Relaxed structures: amorphous Co54B28Fe18

A learned potential made each cell by melting and quenching, and DFT then relaxed it at 0 K.

A cell of the glass, with its volume free (28 B, 54 Co and 18 Fe atoms), relaxed in r2SCAN:
100
Lattice="9.8159 0 0 0 9.8159 0 0 0 9.8159" pbc="T T T"
Co 2.561 3.399 0.012
Co 6.563 8.478 0.225
Co 8.432 2.974 0.351
Co 2.047 0.956 0.515
Fe 4.131 8.939 0.675
Co 1.786 8.218 0.799
B 6.53 2.824 1.081
Co 3.741 5.343 1.095
B 0.407 9.727 1.103
Co 6.871 4.797 1.161
Co 0.686 4.023 1.331
Fe 5.663 0.893 1.499
Fe 4.303 2.998 1.679
Fe 9.077 5.986 1.726
Fe 8.062 9.773 1.686
Co 0.059 1.745 1.761
Co 5.401 6.905 1.785
B 7.552 7.505 1.802
B 3.532 0.997 1.862
B 2.127 2.263 2.081
B 3.441 7.491 2.118
Fe 1.643 6.247 2.241
B 7.682 1.959 2.295
B 6.224 8.733 2.341
Co 9.768 8.169 2.401
Co 8.6 3.754 2.735
B 5.443 5.037 2.737
Co 2.536 4.069 2.811
Fe 1.666 0.266 2.871
Co 6.179 3.175 3.028
Co 4.194 9.346 3.139
Co 7.28 5.847 3.327
Co 3.783 5.925 3.443
Co 6.519 0.53 3.68
Co 9.006 0.933 3.691
Co 3.418 1.881 3.772
B 4.408 3.83 3.765
Co 7.801 8.272 3.769
Fe 0.859 2.967 3.93
Co 2.298 7.854 3.876
Co 9.652 6.233 4.128
Co 5.435 7.562 4.052
B 1.932 5.746 4.483
B 2.812 0.047 4.628
B 9.072 4.203 4.58
Fe 0.298 8.848 4.648
Co 7.6 2.77 4.781
Co 5.618 5.084 4.922
B 4.781 0.575 4.958
B 7.037 6.814 5.15
Co 3.069 4.043 5.271
Co 1.091 1.137 5.368
B 6.424 1.047 5.582
Co 5.157 2.679 5.575
Co 3.561 6.359 5.75
Co 8.371 0.389 5.779
Co 0.734 4.7 5.797
Co 7.976 5.144 5.84
Co 3.936 8.697 5.805
Co 6.38 8.809 5.808
B 5.417 6.969 6.018
Co 1.235 7.138 6.013
Co 8.648 7.642 6.012
Co 3.18 1.349 6.241
B 2.02 9.177 6.17
Fe 9.383 2.689 6.405
B 1.673 3.014 6.431
B 6.598 3.861 6.391
Co 7.225 2.067 7.036
Fe 5.003 5.088 7.235
B 2.81 7.631 7.214
Co 0.274 9.364 7.199
Co 5.171 0.716 7.254
Co 6.93 6.803 7.438
Fe 2.247 5.433 7.534
Fe 3.46 3.233 7.624
Fe 9.372 5.802 7.64
B 5.563 2.843 7.725
Fe 4.997 8.088 7.915
Fe 7.403 9.393 7.929
Co 1.553 1.633 7.992
B 8.816 7.762 7.973
Co 2.883 9.445 8.195
Co 7.382 4.293 8.317
Co 0.463 3.78 8.38
Co 1.115 7.598 8.383
Co 8.986 1.312 8.552
B 3.718 4.933 8.951
B 0.952 9.659 9.118
B 5.485 9.813 9.108
Co 6.613 1.658 9.239
Fe 3.3 6.957 9.223
Fe 4.097 1.536 9.343
Co 5.62 6.151 9.361
Co 5.214 3.754 9.458
Co 7.999 6.575 9.561
B 0.649 2.321 9.736
B 8.976 4.816 9.674
Co 1.047 5.812 9.742
Co 9.092 8.705 9.669

A cell of the glass, with its volume free (28 B, 54 Co and 18 Fe atoms), relaxed in r2SCAN:
100
Lattice="9.8347 0 0 0 9.8347 0 0 0 9.8347" pbc="T T T"
B 7.329 2.9 0.063
Co 4.061 8.414 0.058
Co 7.459 7.164 0.345
Co 0.231 7.951 0.392
Co 1.858 1.901 0.648
Fe 9.657 5.555 0.555
Fe 2.593 6.731 0.757
Co 4.039 4.822 0.861
Fe 6.007 9.301 0.956
Co 5.667 3.027 1.219
Co 2.13 9.206 1.244
Fe 4.157 0.915 1.448
Co 7.582 1.373 1.411
Fe 5.242 6.721 1.441
Fe 0.038 0.626 1.539
Co 7.939 3.996 1.868
B 2.144 4.918 1.872
Co 0.54 3.748 2.06
B 9.043 7.068 2.057
Co 8.054 8.801 2.115
Fe 3.12 3.093 2.194
B 2.216 0.987 2.398
B 0.457 8.349 2.374
B 8.917 2.376 2.713
Co 0.958 6.262 2.724
Co 7.207 6.556 2.7
B 2.231 7.733 2.703
Co 4.033 8.56 2.686
B 6.027 8.202 2.83
B 8.925 5.573 3.036
Co 3.437 5.911 3.018
B 4.929 2.303 3.077
Co 5.274 4.353 3.244
Co 6.002 0.431 3.323
Co 6.981 2.58 3.478
Co 8.696 0.578 3.596
Co 0.94 1.96 3.588
B 7.243 4.812 3.624
Co 1.599 9.367 3.718
Co 3.501 1.037 3.923
Co 1.803 4.274 4.062
B 3.607 3.165 4.17
Co 9.051 3.931 4.171
Fe 5.387 6.504 4.247
Co 9.477 7.877 4.208
B 0.297 5.713 4.509
Co 7.13 8.378 4.466
Co 2.593 7.225 4.807
Fe 4.576 8.887 5.026
Co 5.165 2.33 5.203
Fe 8.057 6.165 5.185
B 0.454 2.905 5.313
B 8.122 0.012 5.368
Co 8.04 2.038 5.519
Co 6.818 4.091 5.463
Co 0.268 0.513 5.593
Co 3.837 4.684 5.574
B 1.029 8.446 5.557
Co 2.383 2.28 5.715
Co 2.597 9.624 6.038
B 4.202 6.652 6.078
Co 6.294 0.178 6.19
B 8.825 3.975 6.221
Co 0.499 6.661 6.243
B 5.554 5.492 6.347
Fe 1.517 4.504 6.478
Co 6.013 7.466 6.474
Co 8.371 8.246 6.595
B 2.582 6.285 6.654
B 6.419 2.123 6.808
B 3.515 3.285 7.043
Co 0.058 2.434 7.137
B 1.475 0.917 7.24
Fe 4.281 1.195 7.166
Co 7.371 5.521 7.345
Fe 8.294 0.67 7.4
Co 5.387 3.761 7.444
Fe 3.61 8.014 7.547
Co 0.788 8.762 7.641
Co 7.77 3.165 7.874
Co 9.633 4.713 8.061
B 7.19 7.418 8.155
Fe 1.969 2.669 8.254
Fe 3.471 5.054 8.279
Co 5.93 8.924 8.334
Co 1.566 6.474 8.433
Co 9.071 6.904 8.378
Co 2.679 0.283 8.75
Co 6.268 1.458 8.792
Co 5.452 6.344 8.768
Co 0.322 0.765 9.026
B 4.617 0.446 9.248
B 2.056 8.294 9.206
B 8.268 1.543 9.29
Fe 4.023 2.609 9.379
B 5.429 4.276 9.367
Fe 8.196 9.239 9.423
Co 7.361 4.887 9.65
Co 9.482 3.037 9.789
Co 1.792 4.337 9.815

A cell of the glass, with its volume free (28 B, 54 Co and 18 Fe atoms), relaxed in r2SCAN:
100
Lattice="9.8075 0 0 0 9.8075 0 0 0 9.8075" pbc="T T T"
Co 1.352 0.402 0.086
Co 1.077 3.04 0.07
Co 3.861 8.76 0.212
Co 6.408 8.827 0.287
B 7.339 2.72 0.386
Co 3.933 3.154 0.378
B 4.065 5.061 0.742
Co 5.61 6.472 0.742
Co 2.845 6.687 0.709
B 6.813 0.973 0.837
Co 8.942 1.497 0.794
Co 0.529 5.481 1.045
B 5.64 2.304 1.062
Co 8.205 6.946 1.086
B 0.665 7.726 1.071
Fe 6.076 4.267 1.401
Co 8.718 3.824 1.479
B 0.095 9.534 1.492
Co 2.511 1.76 1.768
Co 2.425 4.223 1.976
B 6.512 7.864 1.993
Fe 5.131 0.407 2.099
B 0.649 2.767 2.084
Fe 2.243 9.113 2.102
Fe 7.882 9.538 2.16
Co 4.467 7.849 2.26
Co 7.153 2.158 2.557
Co 4.271 5.447 2.669
Co 1.705 6.688 2.673
Co 4.762 2.781 2.912
B 0.627 4.352 2.935
Co 0.067 1.094 2.996
B 7.928 7.634 3.023
B 7.41 4.336 3.055
Co 6.518 6.141 3.105
Fe 0.008 8.373 3.132
Fe 9.079 5.838 3.153
Co 3.384 0.916 3.786
B 3.469 3.951 3.795
B 4.378 9.066 3.822
Co 8.906 3.204 3.897
Co 6.352 8.576 3.923
Co 1.705 2.821 4
B 1.461 0.385 4.051
Co 4.488 7.063 4.432
Fe 2.395 8.286 4.411
Co 8.02 0.645 4.514
Co 5.654 0.967 4.539
Fe 2.472 5.562 4.52
B 0.639 6.925 4.51
Co 6.496 3.124 4.708
Co 5.062 4.892 5.012
Co 7.689 5.141 4.997
Co 8.417 7.427 4.967
B 6.355 6.799 5.073
Fe 0.341 4.816 5.185
Co 3.921 2.751 5.291
Co 0.391 9.065 5.456
Fe 0.076 2.037 5.686
Co 4.3 9.026 5.843
Co 2.347 0.859 5.886
B 3.271 7.074 6.019
B 2.076 2.947 6.091
B 8.544 3.701 6.164
Co 6.849 9.109 6.224
Co 1.199 6.777 6.446
Co 7.268 2.083 6.525
B 7.285 6.598 6.521
B 2.376 8.606 6.492
B 5.118 3.488 6.725
Fe 3.307 5.021 6.711
Co 5.188 6.737 6.764
Fe 5.083 1.264 6.887
Co 8.835 0.403 6.986
Co 6.701 4.62 7.072
Co 8.846 7.831 7.237
Co 0.988 4.052 7.343
Co 8.887 5.467 7.319
Fe 1.23 1.724 7.781
Co 3.421 2.852 7.794
Co 0.972 8.983 7.833
Co 3.125 0.152 8.021
Co 5.3 8.94 7.987
Co 3.044 7.371 8.066
B 7.364 8.854 8.186
Fe 8.72 2.941 8.319
Co 6.907 6.928 8.477
Co 4.808 5.101 8.63
Co 7.296 0.927 8.729
Co 5.974 2.998 8.661
B 9.503 0.929 8.814
Co 0.545 6.81 8.922
B 4.901 7.185 8.852
B 0.038 4.706 9.055
Fe 2.346 4.92 9.095
Fe 4.826 1.023 9.43
B 2.709 1.757 9.384
Fe 7.657 4.971 9.493
B 1.9 8.305 9.545
Fe 8.942 8.837 9.548

A cell of the glass, with its volume free (28 B, 54 Co and 18 Fe atoms), relaxed in r2SCAN:
100
Lattice="9.8346 0 0 0 9.8346 0 0 0 9.8346" pbc="T T T"
Co 8.13 0.054 0.249
Fe 6.336 3.669 0.186
B 5.281 5.591 0.363
Co 0.683 8.638 0.377
B 1.817 0.71 0.624
Co 0.166 2.247 0.639
B 4.486 2.744 0.618
Fe 2.45 5.986 0.705
Co 3.118 8.383 0.713
Co 2.451 3.089 0.834
B 4.935 9.195 0.759
B 0.678 4.271 0.89
Co 3.817 0.895 1.285
Co 5.275 7.275 1.332
Co 7.913 7.676 1.288
Co 8.485 4.298 1.408
Co 7.774 2.018 1.469
B 9.814 7.344 1.694
Co 4.262 4.579 1.766
Co 6.34 0.021 2.073
B 2.197 9.552 2.055
Co 6.519 5.385 2.163
B 3.715 2.6 2.277
Co 0.54 5.629 2.334
Fe 9.218 9.501 2.417
B 9.541 1.632 2.527
Fe 5.778 2.677 2.456
Co 1.798 1.582 2.602
Co 1.534 7.869 2.758
B 8.353 5.609 2.936
Fe 4.216 8.641 2.95
Co 0.218 3.399 3.082
Co 3.087 6.133 3.19
B 5.158 6.414 3.152
Fe 6.761 7.93 3.337
Co 9.06 7.372 3.638
Co 2.796 3.632 3.659
Co 7.455 3.795 3.824
Co 4.099 1.386 3.858
Fe 7.797 1.396 3.857
B 1.43 5.093 3.983
Co 4.967 4.651 4.187
B 0.373 8.975 4.227
Co 2.306 9.593 4.218
Co 0.323 1.259 4.473
Co 9.408 5.21 4.638
Co 7.069 5.983 4.631
B 2.936 7.634 4.574
Co 5.838 9.648 4.744
B 2.299 1.793 4.806
B 9.02 3.064 4.88
Fe 5.936 2.408 5.114
Fe 4.895 7.03 5.058
B 4.016 8.909 5.098
Co 1.08 7.198 5.196
Co 8.4 9.247 5.178
Fe 1.161 3.566 5.465
Co 2.725 5.496 5.484
B 6.89 7.879 5.508
B 7.116 0.833 5.842
Co 3.73 3.046 5.842
B 6.157 4.509 5.751
Co 8.671 6.98 6.202
Fe 1.039 9.553 6.231
Fe 3.544 0.602 6.34
Co 8.819 1.755 6.423
Co 8.061 4.221 6.379
Co 3.051 7.898 6.707
Co 4.477 5.352 6.855
Co 5.399 8.522 6.891
Fe 1.59 1.921 7.003
Co 0.482 5.328 6.961
B 9.116 8.848 6.974
B 2.651 4.071 7.131
Co 5.589 1.231 7.207
Fe 6.587 6.506 7.156
Co 5.753 3.477 7.462
Co 7.442 9.705 7.586
Co 0.809 7.667 7.713
B 8.541 5.783 7.903
Co 2.401 5.901 8.053
B 7.221 4.533 8.207
B 9.814 2.356 8.269
Co 9.694 0.35 8.401
Fe 3.659 2.108 8.478
Co 2.151 9.721 8.491
Co 7.777 2.066 8.639
B 5.65 5.208 8.572
Fe 8.534 7.823 8.691
Co 4.318 9.47 8.654
Fe 1.432 3.82 8.752
Co 4.477 6.961 8.777
B 2.531 7.742 8.813
Fe 8.975 4.068 9.016
B 1.504 1.719 9.083
Co 3.93 4.358 9.137
Co 6.372 8.455 9.35
Co 7.255 5.972 9.636
Co 0.114 6.108 9.716
Co 5.857 1.213 9.764
